Relaxed structures from a DFT study of La on Hf's site in HfZrO4 (P21)

They can include metastable forms and reference structures, such as a clean host or a free molecule. Learned potentials proposed many of the starting structures, and made any amorphous part.

A periodic cell (Hf15LaO64Zr16, charge -1), relaxed in r2SCAN:
96
Lattice="-0.0046 0 10.5321 10.0993 0 5.2652 -0.0023 10.1551 5.266" pbc="T T T"
O 2.24 0.814 2.048
Zr 1.176 2.564 2.477
Zr 3.888 0.028 2.826
O 2.899 3.269 3.357
O 0.223 1.269 3.882
O 5.253 1.294 3.874
O 0.191 6.31 3.869
O 0.194 3.804 4.072
O 2.898 0.732 4.635
O 7.895 0.728 4.569
O 2.865 5.797 4.565
Hf 3.882 2.554 5.097
Hf 1.184 0.008 5.43
Hf 6.231 0.002 5.433
Hf 1.173 5.078 5.434
O 2.19 3.257 5.944
O 7.255 3.287 5.946
O 2.237 8.068 6.062
O 4.865 1.29 6.473
O 4.839 6.342 6.465
O 9.797 1.353 6.569
O 4.866 3.816 6.658
O 2.143 0.702 7.225
O 7.19 0.672 7.189
O 2.097 5.663 7.244
O 7.194 5.778 7.191
Zr 1.186 2.565 7.716
Zr 6.259 2.561 7.715
Zr 6.193 7.632 7.723
Zr 1.167 7.58 7.759
Zr 8.937 0.018 8.058
Zr 3.922 0.058 8.051
Zr 3.859 5.088 8.065
Zr 8.919 5.081 8.055
O 7.968 3.229 8.591
O 2.907 3.267 8.601
O 2.87 8.348 8.641
O 7.841 8.324 8.619
O 0.045 1.349 8.998
O 5.378 1.31 9.127
O 5.221 6.372 9.138
O 0.159 6.339 9.153
O 0.202 3.821 9.334
O 5.272 3.853 9.31
O 0.195 8.889 9.332
O 5.231 8.903 9.334
O 7.937 0.716 9.843
O 3.094 0.864 9.758
O 2.846 5.832 9.84
O 7.892 5.8 9.822
Hf 8.934 2.531 10.364
Hf 3.925 2.602 10.355
Hf 3.867 7.636 10.365
Hf 8.891 7.585 10.361
Hf 6.217 0.027 10.679
Hf 1.164 5.09 10.704
Hf 6.216 5.103 10.706
O 2.211 3.287 11.223
O 7.249 3.29 11.217
O 7.217 8.335 11.22
O 2.191 8.348 11.261
O 4.88 1.309 11.731
O 9.914 1.264 11.695
O 9.88 6.305 11.728
O 4.84 6.36 11.736
O 4.883 3.841 11.937
O 9.901 3.792 11.929
O 4.852 8.886 11.925
O 9.838 8.79 11.985
O 7.192 0.73 12.437
O 2.147 5.793 12.462
O 7.204 5.795 12.451
Zr 6.228 2.567 12.993
Zr 1.15 7.634 12.99
Zr 6.229 7.638 12.993
Zr 3.853 5.086 13.331
Zr 8.909 5.079 13.33
O 7.921 3.273 13.874
O 7.916 8.32 13.89
O 2.804 8.429 13.966
O 5.226 6.36 14.389
O 0.04 8.777 14.459
O 5.247 3.826 14.591
O 5.24 8.91 14.569
O 7.885 5.824 15.098
Hf 8.925 2.535 15.619
Hf 3.893 7.599 15.61
Hf 8.907 7.638 15.62
La 1.252 10.118 15.863
Hf 6.22 5.082 15.963
O 7.227 8.367 16.498
O 9.886 6.369 17.003
O 9.93 3.852 17.187
O 4.835 8.911 17.177
O 9.891 8.895 17.155
Zr 8.871 10.146 18.546

A periodic cell (Hf15LaO64Zr16, charge +1), relaxed in r2SCAN:
96
Lattice="-0.0046 0 10.5321 10.0993 0 5.2652 -0.0023 10.1551 5.266" pbc="T T T"
Zr 1.126 2.641 2.457
O 2.884 3.265 3.338
O 0.249 1.251 3.821
O 5.324 1.28 3.892
O 0.184 6.28 3.856
O 0.19 3.794 4.043
O 2.853 0.764 4.468
O 2.844 5.821 4.541
O 7.964 0.696 4.597
Hf 3.884 2.556 5.075
Hf 1.18 0.009 5.407
Hf 1.165 5.083 5.424
O 2.208 3.262 5.942
O 7.235 3.249 5.965
O 2.214 8.051 6.061
O 4.853 1.248 6.415
O 4.82 6.317 6.453
O 9.834 1.357 6.573
O 4.861 3.778 6.667
O 7.146 0.658 7.225
O 2.093 5.635 7.246
O 7.19 5.782 7.166
O 2.177 0.728 7.278
Zr 6.225 2.519 7.734
Zr 1.186 2.595 7.704
Zr 6.203 7.594 7.704
Zr 1.178 7.567 7.761
Zr 8.898 5.082 8.041
Zr 8.928 0.015 8.06
Zr 3.85 5.043 8.054
Zr 4.03 10.147 8.139
O 7.946 3.228 8.576
O 7.803 8.332 8.618
O 2.868 8.397 8.634
O 2.903 3.192 8.685
O 0.05 1.348 8.96
O 5.01 1.269 9.148
O 0.146 6.348 9.149
O 5.205 6.35 9.118
O 0.216 3.826 9.328
O 5.308 3.833 9.314
O 0.193 8.897 9.334
O 5.241 8.887 9.34
O 7.858 0.783 9.799
O 2.829 5.848 9.81
O 7.88 5.794 9.798
Hf 8.85 7.534 10.348
Hf 3.86 7.604 10.342
Hf 8.916 2.548 10.352
Hf 3.963 2.706 10.471
Hf 6.21 0.021 10.681
Hf 1.151 5.114 10.687
Hf 6.219 5.122 10.702
Hf 6.284 10.148 10.689
O 3.022 0.867 10.774
O 7.27 3.325 11.23
O 7.22 8.316 11.228
O 2.217 3.387 11.274
O 2.251 8.415 11.291
O 9.938 1.269 11.647
O 9.879 6.306 11.725
O 4.838 6.368 11.73
O 5.041 1.382 11.777
O 9.898 3.802 11.905
O 4.897 3.879 11.938
O 4.883 8.861 11.907
O 9.826 8.782 11.997
O 2.5 0.91 12.192
O 7.24 0.741 12.429
O 2.156 5.846 12.438
O 7.211 5.791 12.446
Zr 6.269 2.596 13.004
Zr 1.143 7.622 12.969
Zr 6.253 7.607 13.015
Zr 3.934 10.092 13.18
Zr 3.832 5.1 13.33
Zr 8.921 5.079 13.324
O 7.954 3.275 13.896
O 7.919 8.338 13.896
O 2.749 8.533 14.024
O 5.207 6.353 14.386
O 5.235 3.819 14.583
O 5.232 8.898 14.553
O 7.866 5.831 15.087
Hf 8.928 2.541 15.613
Hf 3.88 7.596 15.62
Hf 8.897 7.634 15.614
La 1.06 10.004 15.79
Hf 6.216 5.059 15.959
O 7.232 8.395 16.496
O 9.878 6.377 17.001
O 9.914 8.899 17.126
O 9.911 3.867 17.17
O 4.845 8.908 17.176
Zr 8.869 10.133 18.501
O 10.083 8.699 19.659

A periodic cell (Hf15LaO64Zr16, atomic moments summing to 0.9 μB), relaxed in r2SCAN:
96
Lattice="-0.0046 0 10.5321 10.0993 0 5.2652 -0.0023 10.1551 5.266" pbc="T T T"
O 2.227 0.799 2.087
Zr 1.16 2.578 2.489
Zr 3.918 0.018 2.821
O 2.897 3.265 3.356
O 0.215 1.27 3.889
O 5.245 1.294 3.878
O 0.186 6.315 3.869
O 0.19 3.81 4.069
O 2.871 0.744 4.619
O 7.892 0.735 4.567
O 2.862 5.794 4.56
Hf 3.891 2.579 5.096
Hf 1.143 0.001 5.438
Hf 6.232 0 5.432
Hf 1.169 5.084 5.434
O 2.189 3.258 5.945
O 7.252 3.289 5.95
O 2.238 8.061 6.066
O 4.85 1.285 6.461
O 4.839 6.342 6.465
O 9.791 1.359 6.577
O 4.863 3.815 6.654
O 2.143 0.708 7.216
O 7.176 0.679 7.191
O 2.093 5.663 7.244
O 7.192 5.782 7.189
Zr 1.174 2.583 7.716
Zr 6.26 2.567 7.713
Zr 6.196 7.625 7.721
Zr 1.165 7.578 7.763
Zr 3.924 0.044 8.032
Zr 8.93 0.019 8.055
Zr 3.856 5.091 8.06
Zr 8.914 5.087 8.053
O 7.963 3.235 8.592
O 2.903 3.267 8.605
O 7.842 8.327 8.621
O 2.869 8.351 8.643
O 0.048 1.349 8.997
O 5.361 1.304 9.127
O 5.217 6.371 9.136
O 0.157 6.34 9.155
O 0.199 3.822 9.331
O 5.271 3.854 9.305
O 0.184 8.89 9.332
O 5.23 8.902 9.332
O 7.921 0.729 9.838
O 3.116 0.865 9.757
O 2.841 5.83 9.836
O 7.89 5.802 9.822
Hf 8.925 2.544 10.363
Hf 3.93 2.624 10.36
Hf 3.865 7.626 10.365
Hf 8.881 7.581 10.366
Hf 6.213 0.021 10.684
Hf 1.159 5.089 10.703
Hf 6.216 5.105 10.706
O 2.209 3.274 11.229
O 7.243 3.291 11.22
O 7.215 8.34 11.223
O 2.19 8.36 11.259
O 4.868 1.308 11.733
O 9.899 1.27 11.7
O 9.877 6.313 11.733
O 4.838 6.36 11.737
O 4.881 3.84 11.934
O 9.896 3.8 11.923
O 4.848 8.881 11.921
O 9.839 8.795 11.985
O 7.178 0.727 12.439
O 7.201 5.798 12.449
O 2.147 5.798 12.456
Zr 6.228 2.57 12.995
Zr 1.143 7.628 12.987
Zr 6.229 7.635 12.994
Zr 8.864 0.001 13.283
Zr 3.851 5.087 13.327
Zr 8.903 5.082 13.329
O 7.921 3.273 13.874
O 7.916 8.325 13.889
O 2.793 8.435 13.965
O 5.221 6.36 14.387
O 0.028 8.782 14.461
O 5.248 3.831 14.587
O 5.235 8.908 14.564
O 7.881 5.824 15.095
Hf 8.922 2.538 15.619
Hf 3.892 7.59 15.61
Hf 8.9 7.631 15.62
La 1.259 10.115 15.866
Hf 6.221 5.083 15.962
O 7.223 8.365 16.496
O 9.883 6.37 17.003
O 9.926 3.855 17.188
O 4.833 8.906 17.174
O 9.883 8.895 17.159

A periodic cell (Hf15LaO64Zr16, charge +1), relaxed in r2SCAN:
96
Lattice="-0.0046 0 10.5321 10.0993 0 5.2652 -0.0023 10.1551 5.266" pbc="T T T"
O 2.27 0.831 2.002
Zr 1.152 2.564 2.491
Zr 3.884 0.01 2.842
O 2.88 3.284 3.347
O 0.149 1.263 3.862
O 5.243 1.266 3.86
O 0.201 6.317 3.863
O 0.176 3.803 4.064
O 7.91 0.748 4.548
O 2.846 0.76 4.615
O 2.868 5.798 4.568
Hf 3.874 2.546 5.084
Hf 1.129 0.048 5.415
Hf 1.166 5.082 5.429
O 2.192 3.27 5.955
O 7.235 3.258 5.969
O 2.291 8.117 6.088
O 4.838 1.225 6.433
O 9.82 1.341 6.537
O 4.851 6.317 6.466
O 4.858 3.78 6.657
O 7.151 0.697 7.187
O 2.105 5.667 7.243
O 7.202 5.773 7.173
O 2.062 0.764 7.261
Zr 6.268 2.542 7.644
Zr 1.162 2.634 7.707
Zr 1.181 7.597 7.744
Zr 6.224 7.602 7.734
Zr 8.93 0.011 8.01
Zr 3.849 5.05 8.052
Zr 8.909 5.086 8.055
O 7.926 3.267 8.577
O 7.875 8.332 8.599
O 2.885 3.25 8.665
O 2.852 8.354 8.7
O 0.077 1.37 9.009
O 5.222 6.329 9.125
O 4.946 1.166 9.199
O 0.175 6.355 9.157
O 0.195 3.841 9.325
O 5.298 3.79 9.32
O 0.204 8.904 9.337
O 5.25 8.868 9.315
O 3.557 0.777 9.61
O 7.746 0.82 9.753
O 2.85 5.815 9.845
O 7.901 5.831 9.814
Hf 8.882 2.553 10.343
Hf 3.903 7.585 10.335
Hf 8.925 7.609 10.354
La 1.367 0.003 10.546
Hf 3.936 2.734 10.461
Hf 1.148 5.092 10.699
Hf 6.253 5.103 10.699
Hf 6.256 10.146 10.657
O 2.176 3.272 11.227
O 7.234 3.301 11.238
O 7.298 8.373 11.239
O 2.398 8.565 11.431
O 4.885 1.328 11.721
O 9.849 1.276 11.672
O 4.866 6.338 11.738
O 9.9 6.343 11.73
O 4.964 8.799 11.838
O 9.879 3.82 11.907
O 4.875 3.853 11.945
O 9.926 8.855 11.944
O 7.184 0.698 12.437
O 2.165 5.838 12.432
O 7.226 5.789 12.442
Zr 6.239 2.55 13.006
Zr 1.108 7.611 12.993
Zr 6.286 7.604 13.007
Zr 3.718 9.891 12.962
Zr 8.894 0.01 13.281
Zr 3.847 5.097 13.348
Zr 8.925 5.088 13.327
O 7.922 3.277 13.886
O 7.964 8.33 13.875
O 2.753 8.388 14.024
O 5.244 6.329 14.395
O 0.071 8.816 14.465
O 5.245 8.86 14.505
O 5.245 3.804 14.589
O 7.885 5.83 15.089
Hf 8.945 2.539 15.607
Hf 3.933 7.578 15.627
Hf 8.92 7.626 15.608
Hf 6.22 5.073 15.95
Hf 6.201 10.105 15.985
O 7.233 8.356 16.486
O 9.894 6.373 17.001
O 9.926 8.89 17.138
O 9.917 3.85 17.185
O 4.842 8.889 17.189

A periodic cell (Hf15LaO64Zr16, charge +1), relaxed in r2SCAN:
96
Lattice="-0.0046 0 10.5321 10.0993 0 5.2652 -0.0023 10.1551 5.266" pbc="T T T"
Zr 1.094 2.688 2.566
O 2.275 0.799 2.75
O 2.875 3.32 3.385
O 0.144 1.317 3.941
O 5.207 1.282 3.897
O 0.2 6.341 3.882
O 0.171 3.851 4.077
O 2.645 0.748 4.219
O 7.913 0.731 4.587
O 2.861 5.829 4.552
Hf 3.919 2.641 5.097
Hf 1.189 5.1 5.449
Hf 6.25 0.005 5.465
O 2.194 3.273 5.934
O 7.244 3.265 5.938
O 2.308 8.162 6.108
O 4.821 1.275 6.425
O 4.858 6.319 6.449
O 9.875 1.371 6.628
O 4.854 3.809 6.635
O 2.201 0.756 7.021
O 7.19 0.699 7.196
O 2.119 5.701 7.228
O 7.2 5.743 7.175
Zr 1.189 2.571 7.713
Zr 6.262 2.575 7.719
Zr 6.279 7.552 7.717
Zr 1.196 7.582 7.773
Zr 3.917 0.049 8.027
Zr 4.141 10.02 8.038
Zr 8.925 0.019 8.066
Zr 3.871 5.106 8.06
Zr 8.919 5.122 8.076
O 2.884 3.308 8.608
O 7.956 3.251 8.605
O 2.951 8.302 8.632
O 7.892 8.298 8.613
O 0.077 1.341 9.014
O 5.35 1.302 9.112
O 5.232 6.362 9.14
O 0.18 6.329 9.152
O 0.191 3.816 9.339
O 5.268 3.849 9.293
O 0.194 8.887 9.323
O 5.29 8.885 9.338
O 3.027 0.904 9.668
O 7.891 5.813 9.828
O 7.923 0.717 9.858
O 2.851 5.808 9.854
Hf 3.91 2.605 10.324
Hf 8.901 2.553 10.377
Hf 3.859 7.606 10.378
Hf 8.913 7.598 10.38
Hf 6.233 -0.001 10.649
Hf 1.155 5.078 10.699
Hf 6.214 5.093 10.703
Hf 1.016 10.14 10.753
O 7.212 3.259 11.231
O 2.19 8.384 11.245
O 7.242 8.357 11.232
O 2.179 3.178 11.278
O 4.782 1.236 11.717
O 4.848 6.344 11.735
O 9.901 6.321 11.74
O 9.827 1.266 11.754
O 4.861 3.812 11.927
O 9.91 3.795 11.925
O 4.862 8.877 11.915
O 9.866 8.803 12.004
O 7.212 5.785 12.443
O 7.103 0.673 12.48
O 2.142 5.788 12.454
Zr 6.222 2.557 12.991
Zr 1.158 7.634 12.998
Zr 6.243 7.625 12.986
Zr 8.851 0.004 13.321
Zr 3.856 5.094 13.312
Zr 8.916 5.074 13.324
O 7.915 3.251 13.872
O 7.917 8.329 13.887
O 2.8 8.446 13.954
O 5.238 6.35 14.377
O 0.068 8.825 14.495
O 5.248 3.828 14.576
O 5.231 8.905 14.555
O 7.897 5.815 15.085
Hf 8.933 2.537 15.628
Hf 3.904 7.579 15.594
Hf 8.909 7.608 15.603
Hf 6.234 5.074 15.942
La 1.266 10.147 15.91
O 7.257 8.341 16.485
O 9.894 6.377 17.004
O 4.928 8.827 17.15
O 9.897 3.879 17.195
O 9.88 8.9 17.169

A periodic cell (Hf31LaO128Zr32, charge -1), relaxed in r2SCAN:
192
Lattice="10.1016 -10.1551 -0.0009 -10.1016 -10.1551 0.0009 -10.097 0 -10.5312" pbc="T T T"
La -18.935 -10.191 -10.458
Hf -13.967 -15.244 -10.359
Hf -8.922 -15.226 -10.362
Hf -8.919 -10.153 -10.361
Hf -3.877 -10.164 -10.36
Hf -13.965 -10.139 -10.371
Hf -13.975 -5.06 -10.351
Hf -8.916 -5.089 -10.359
O -7.881 -17.03 -9.839
O -12.953 -11.959 -9.835
O -7.9 -11.954 -9.829
O -2.876 -11.98 -9.838
O -12.941 -6.87 -9.838
O -7.899 -6.912 -9.845
O -2.845 -6.881 -9.831
O -7.852 -2.101 -9.737
O -5.247 -13.951 -9.327
O -10.29 -13.942 -9.331
O -15.3 -8.85 -9.333
O -10.282 -8.887 -9.33
O -5.246 -8.884 -9.331
O -10.306 -3.858 -9.333
O -5.238 -3.819 -9.328
O -0.307 -8.805 -9.218
O -10.263 -16.46 -9.135
O -5.209 -16.473 -9.118
O -0.25 -11.528 -9.069
O -15.339 -11.411 -9.143
O -10.28 -11.418 -9.132
O -5.243 -11.421 -9.122
O -10.282 -6.37 -9.131
O -5.223 -6.353 -9.126
O -12.988 -14.526 -8.61
O -7.938 -14.519 -8.605
O -2.888 -14.523 -8.604
O -7.938 -9.46 -8.601
O -2.922 -9.489 -8.588
O -12.977 -9.447 -8.611
O -7.987 -4.506 -8.551
O -7.848 -19.49 -8.478
Zr -8.919 -17.745 -8.052
Zr -13.97 -12.683 -8.07
Zr -8.914 -12.68 -8.064
Zr -3.866 -12.676 -8.057
Zr -13.961 -7.603 -8.069
Zr -8.905 -7.607 -8.067
Zr -3.852 -7.624 -8.064
Zr -8.918 -2.584 -8.04
Zr -11.278 -15.219 -7.737
Zr -6.234 -15.216 -7.72
Zr -16.308 -10.135 -7.708
Zr -11.273 -10.145 -7.736
Zr -6.226 -10.143 -7.729
Zr -1.16 -10.146 -7.74
Zr -11.28 -5.084 -7.739
Zr -6.229 -5.087 -7.73
O -7.209 -17.026 -7.158
O -12.252 -11.991 -7.199
O -7.205 -11.984 -7.179
O -2.179 -11.989 -7.162
O -12.244 -6.921 -7.197
O -7.18 -6.941 -7.191
O -2.144 -6.91 -7.197
O -7.214 -1.81 -7.161
O -9.915 -13.958 -6.669
O -4.867 -13.955 -6.663
O -14.95 -8.873 -6.657
O -9.91 -8.885 -6.684
O -4.86 -8.881 -6.661
O -9.932 -3.826 -6.651
O -4.869 -3.804 -6.672
O 0.218 -8.885 -6.634
O -9.903 -16.49 -6.46
O -4.841 -16.493 -6.464
O -14.937 -11.424 -6.466
O -9.893 -11.42 -6.476
O -4.854 -11.416 -6.462
O 0.195 -11.427 -6.452
O -9.894 -6.351 -6.466
O -4.843 -6.345 -6.467
O -7.251 -14.475 -5.956
O -2.2 -14.502 -5.967
O -12.298 -9.42 -5.968
O -7.238 -9.418 -5.952
O -2.19 -9.406 -5.975
O -7.254 -4.333 -5.965
O -2.199 -4.329 -5.97
O 2.891 -9.422 -5.904
Hf -6.22 -17.762 -5.429
Hf -11.275 -12.685 -5.446
Hf -6.217 -12.685 -5.428
Hf -1.173 -12.694 -5.436
Hf -11.269 -7.618 -5.442
Hf -6.213 -7.613 -5.435
Hf -1.154 -7.619 -5.439
Hf -6.228 -2.53 -5.443
Hf -8.921 -15.227 -5.091
Hf -3.871 -15.229 -5.096
Hf -8.92 -10.153 -5.097
Hf -3.856 -10.155 -5.104
Hf 1.184 -10.155 -5.093
Hf -13.983 -10.146 -5.097
Hf -8.931 -5.073 -5.096
Hf -3.874 -5.068 -5.103
O -2.844 -17.033 -4.569
O -2.841 -11.952 -4.561
O 2.199 -11.964 -4.558
O -7.897 -6.871 -4.581
O -2.829 -6.863 -4.583
O 2.21 -6.865 -4.555
O -2.847 -1.788 -4.57
O -7.891 -11.951 -4.543
O -5.244 -13.96 -4.064
O -0.199 -13.96 -4.061
O -10.286 -8.886 -4.113
O -5.224 -8.877 -4.067
O -0.187 -8.878 -4.058
O 4.855 -8.871 -4.057
O -5.252 -3.804 -4.076
O -0.197 -3.803 -4.068
O -5.224 -16.497 -3.864
O -0.183 -16.499 -3.865
O -10.295 -11.422 -3.908
O -5.22 -11.428 -3.869
O -0.179 -11.421 -3.858
O 4.86 -11.413 -3.875
O -5.226 -6.338 -3.874
O -0.17 -6.341 -3.862
O -2.91 -19.592 -3.353
O -2.867 -9.444 -3.364
O -7.94 -14.517 -3.336
O -2.889 -14.524 -3.345
O 2.151 -14.527 -3.346
O 2.149 -9.456 -3.326
O -7.942 -9.446 -3.322
O -2.898 -4.381 -3.344
Zr -3.87 -17.754 -2.794
Zr -8.941 -12.681 -2.802
Zr -3.855 -12.683 -2.804
Zr 1.182 -12.685 -2.798
Zr -8.912 -7.594 -2.815
Zr -3.835 -7.585 -2.817
Zr 1.186 -7.611 -2.793
Zr -3.894 -2.532 -2.806
Zr -6.235 -15.236 -2.472
Zr -1.182 -15.222 -2.459
Zr -11.324 -10.172 -2.51
Zr -6.167 -10.104 -2.476
Zr -1.174 -10.143 -2.466
Zr 3.867 -10.142 -2.468
Zr -6.233 -5.054 -2.476
Zr -1.178 -5.079 -2.471
O -2.183 -17.031 -1.913
O -2.147 -11.99 -1.928
O 2.89 -11.989 -1.924
O -7.203 -6.863 -1.934
O -2.129 -6.926 -1.929
O 2.907 -6.928 -1.933
O -2.249 -1.837 -1.911
O -7.283 -11.889 -1.837
O -10.057 -8.809 -1.537
O -4.864 -13.962 -1.41
O 0.18 -13.956 -1.4
O -4.71 -8.853 -1.414
O 0.198 -8.888 -1.399
O 5.235 -8.88 -1.403
O 0.196 -3.853 -1.4
O -4.872 -3.79 -1.399
O 0.047 -1.383 -1.336
O -4.856 -16.497 -1.199
O 0.201 -16.488 -1.197
O -4.841 -11.411 -1.226
O 0.204 -11.422 -1.198
O 5.219 -11.41 -1.197
O 0.206 -6.362 -1.196
O -4.826 -6.307 -1.218
O -6.998 -9.284 -0.783
O -2.203 -14.485 -0.696
O 2.853 -14.485 -0.701
O -2.155 -9.445 -0.681
O 2.859 -9.423 -0.696
O 7.891 -9.43 -0.693
O -2.202 -4.36 -0.706
O 2.877 -4.38 -0.703
Hf -1.176 -17.777 -0.174
Hf -6.194 -12.726 -0.183
Hf -1.172 -12.685 -0.169
Hf 3.874 -12.688 -0.167
Hf -6.17 -7.554 -0.18
Hf -1.163 -7.623 -0.164
Hf 3.886 -7.62 -0.17
Hf -1.206 -2.576 -0.166

A periodic cell (Hf31LaO128Zr32, charge +1), relaxed in r2SCAN:
192
Lattice="10.1016 -10.1551 -0.0009 -10.1016 -10.1551 0.0009 -10.097 0 -10.5312" pbc="T T T"
La -18.834 -10.155 -10.508
Hf -13.964 -15.252 -10.36
Hf -8.94 -15.2 -10.354
Hf -8.929 -10.143 -10.353
Hf -3.88 -10.149 -10.364
Hf -8.918 -5.084 -10.357
Hf -13.948 -5.026 -10.353
Hf -13.986 -10.206 -10.324
O -7.913 -17.033 -9.836
O -12.952 -11.952 -9.826
O -2.856 -11.952 -9.837
O -7.901 -11.946 -9.815
O -7.908 -6.899 -9.841
O -2.843 -6.876 -9.826
O -12.953 -6.838 -9.82
O -7.804 -2.033 -9.726
O -10.295 -13.934 -9.317
O -5.235 -13.934 -9.322
O -10.318 -8.88 -9.343
O -5.25 -8.878 -9.333
O -15.294 -8.812 -9.336
O -0.256 -8.81 -9.25
O -10.296 -3.821 -9.334
O -5.225 -3.818 -9.321
O -10.267 -16.452 -9.125
O -5.221 -16.434 -9.112
O -0.177 -11.466 -9.12
O -15.334 -11.412 -9.127
O -10.284 -11.411 -9.12
O -5.243 -11.409 -9.124
O -10.29 -6.35 -9.135
O -5.228 -6.35 -9.124
O -12.989 -14.523 -8.605
O -7.939 -14.508 -8.604
O -2.879 -14.502 -8.612
O -12.99 -9.455 -8.609
O -2.906 -9.467 -8.6
O -7.954 -9.448 -8.595
O -7.974 -4.471 -8.565
O -7.805 -19.462 -8.544
Zr -8.917 -12.672 -8.057
Zr -3.852 -12.66 -8.071
Zr -13.954 -7.597 -8.054
Zr -8.915 -7.592 -8.072
Zr -3.857 -7.616 -8.065
Zr -8.901 -2.559 -8.052
Zr -8.93 -17.737 -8.039
Zr -13.965 -12.696 -8.044
Zr -1.145 -10.14 -7.77
Zr -11.286 -15.213 -7.729
Zr -6.243 -15.19 -7.701
Zr -16.307 -10.133 -7.681
Zr -11.283 -10.134 -7.732
Zr -6.235 -10.135 -7.734
Zr -11.272 -5.061 -7.739
Zr -6.235 -5.086 -7.726
O -7.216 -17.002 -7.157
O -12.244 -11.99 -7.196
O -2.155 -11.974 -7.184
O -12.246 -6.906 -7.198
O -7.195 -6.927 -7.186
O -2.155 -6.898 -7.178
O -7.22 -11.969 -7.139
O -7.21 -1.792 -7.145
O -9.92 -13.954 -6.659
O -4.86 -13.945 -6.663
O -9.92 -8.872 -6.682
O -4.868 -8.881 -6.676
O -9.918 -3.81 -6.658
O -4.871 -3.803 -6.662
O -14.953 -8.866 -6.65
O 0.212 -8.875 -6.645
O -9.906 -16.487 -6.459
O -4.847 -16.484 -6.468
O -14.93 -11.424 -6.454
O -9.88 -11.414 -6.453
O -4.841 -11.413 -6.489
O 0.205 -11.409 -6.466
O -9.895 -6.337 -6.468
O -4.848 -6.343 -6.459
O -2.196 -14.489 -5.969
O -7.269 -14.44 -5.953
O -12.303 -9.411 -5.97
O -2.177 -9.39 -5.981
O -7.253 -4.32 -5.962
O -2.209 -4.326 -5.96
O -7.257 -9.395 -5.939
O 2.873 -9.402 -5.92
Hf -6.182 -12.702 -5.46
Hf -1.15 -7.612 -5.45
Hf -6.221 -17.755 -5.421
Hf -11.288 -12.681 -5.446
Hf -1.153 -12.681 -5.448
Hf -11.283 -7.596 -5.446
Hf -6.224 -7.611 -5.439
Hf -6.228 -2.525 -5.43
Hf -8.93 -15.232 -5.088
Hf -3.862 -15.238 -5.097
Hf -3.826 -10.155 -5.146
Hf -13.982 -10.14 -5.085
Hf -8.964 -10.101 -5.112
Hf 1.18 -10.149 -5.09
Hf -8.935 -5.051 -5.104
Hf -3.892 -5.053 -5.104
O -2.856 -17.035 -4.569
O -2.79 -11.928 -4.554
O -2.856 -6.88 -4.556
O -7.895 -6.85 -4.563
O -2.843 -1.782 -4.56
O 2.202 -11.95 -4.55
O 2.204 -6.853 -4.546
O -7.693 -11.738 -4.375
O -5.239 -13.981 -4.066
O -0.191 -13.935 -4.057
O -10.312 -8.859 -4.106
O -5.247 -8.926 -4.099
O -0.209 -8.873 -4.06
O 4.845 -8.877 -4.054
O -5.26 -3.811 -4.066
O -0.198 -3.792 -4.065
O -5.118 -11.508 -3.954
O -5.228 -16.506 -3.862
O -0.203 -16.464 -3.877
O -10.26 -11.414 -3.915
O -0.171 -11.399 -3.855
O 4.862 -11.418 -3.863
O -5.237 -6.357 -3.865
O -0.185 -6.336 -3.865
O -7.934 -14.471 -3.356
O -2.911 -19.589 -3.345
O -2.877 -14.532 -3.348
O 2.146 -14.527 -3.329
O -8.011 -9.378 -3.272
O -2.925 -9.432 -3.346
O 2.135 -9.446 -3.323
O -2.902 -4.378 -3.347
Zr -3.831 -7.592 -2.881
Zr -3.872 -17.754 -2.786
Zr -8.99 -12.702 -2.797
Zr -3.804 -12.72 -2.788
Zr 1.18 -12.666 -2.794
Zr -6.371 -10.421 -2.826
Zr 1.173 -7.612 -2.784
Zr -8.938 -7.517 -2.813
Zr -3.888 -2.529 -2.795
Zr -6.239 -15.241 -2.478
Zr -11.318 -10.144 -2.498
Zr -1.187 -10.141 -2.478
Zr 3.86 -10.143 -2.465
Zr -6.247 -5.063 -2.47
Zr -1.192 -5.072 -2.47
Zr -1.178 -15.207 -2.45
O -2.181 -17.018 -1.91
O -2.133 -11.974 -1.914
O 2.886 -11.99 -1.911
O -7.216 -6.881 -1.868
O -2.165 -6.899 -1.939
O 2.884 -6.912 -1.928
O -2.223 -1.824 -1.92
O -7.343 -11.914 -1.776
O -10.024 -8.787 -1.517
O -4.861 -13.99 -1.415
O 0.189 -13.936 -1.38
O 0.131 -8.884 -1.398
O 5.224 -8.884 -1.401
O -4.875 -3.807 -1.399
O 0.19 -3.832 -1.399
O -10.025 -11.493 -1.321
O -4.847 -11.454 -1.28
O -5.132 -8.983 -1.327
O -4.863 -16.506 -1.196
O 0.19 -16.461 -1.193
O 0.188 -11.398 -1.19
O 5.226 -11.416 -1.193
O -4.795 -6.35 -1.207
O 0.183 -6.351 -1.196
O -6.52 -9.359 -0.924
O -2.338 -9.343 -0.753
O -2.209 -14.46 -0.697
O 2.869 -14.511 -0.679
O 2.834 -9.407 -0.701
O 7.894 -9.411 -0.704
O 2.871 -4.37 -0.705
O -2.194 -4.328 -0.709
Hf -1.173 -17.773 -0.168
Hf -6.164 -12.751 -0.175
Hf -1.159 -12.68 -0.155
Hf 3.874 -12.685 -0.158
Hf -1.196 -7.601 -0.167
Hf 3.874 -7.617 -0.17
Hf -1.186 -2.539 -0.168
Hf -6.16 -7.4 -0.071
